Relaxed crystal structures

NdNiGa2 (Cmmm), relaxed in r2SCAN+rVV10:
{"group": "Cmmm", "cell": {"a": 4.158, "b": 17.349, "c": 4.136}, "sites": [["Nd", "4i", 0, 0.3581, 0], ["Ni", "4j", 0, 0.0725, 0.5], ["Ga", "2a", 0, 0, 0], ["Ga", "2c", 0.5, 0, 0.5], ["Ga", "4j", 0, 0.2093, 0.5]]}

Y3MgAl2 (P-3m1), relaxed in r2SCAN+rVV10:
{"group": "P-3m1", "cell": {"a": 5.156, "c": 12.644}, "sites": [["Y", "2c", 0, 0, 0.2442], ["Y", "2d", "1/3", "2/3", 0.0778], ["Y", "2d", "1/3", "2/3", 0.5826], ["Mg", "2d", "1/3", "2/3", 0.3304], ["Al", "1a", 0, 0, 0], ["Al", "1b", 0, 0, 0.5], ["Al", "2d", "1/3", "2/3", 0.8261]]}

Pd3Ag5 (Cmmm), relaxed in r2SCAN+rVV10:
{"group": "Cmmm", "cell": {"a": 7.858, "b": 8.059, "c": 4.043}, "sites": [["Pd", "2a", 0, 0, 0], ["Pd", "4j", 0, 0.2509, 0.5], ["Ag", "2b", 0.5, 0, 0], ["Ag", "4e", 0.25, 0.25, 0], ["Ag", "4h", 0.2461, 0, 0.5]]}

MoNi8 (I4/mmm), relaxed in r2SCAN+rVV10:
{"group": "I4/mmm", "cell": {"a": 7.455, "c": 3.505}, "sites": [["Mo", "2a", 0, 0, 0], ["Ni", "8h", 0.3328, 0.3328, 0], ["Ni", "8i", 0.3347, 0, 0]]}

Y4AgZn3 (R-3m), relaxed in r2SCAN+rVV10:
{"group": "R-3m", "cell": {"a": 5.042, "c": 24.682}, "sites": [["Y", "6c", 0, 0, 0.1265], ["Y", "6c", 0, 0, 0.3765], ["Ag", "3a", 0, 0, 0], ["Zn", "3b", 0, 0, 0.5], ["Zn", "6c", 0, 0, 0.2493]]}

Pd3Ag5 (R-3m), relaxed in r2SCAN+rVV10:
{"group": "R-3m", "cell": {"a": 5.649, "c": 13.857}, "sites": [["Ag", "3a", 0, 0, 0], ["Pd", "9e", 0.5, 0, 0], ["Ag", "3b", 0, 0, 0.5], ["Ag", "9d", 0.5, 0, 0.5]]}
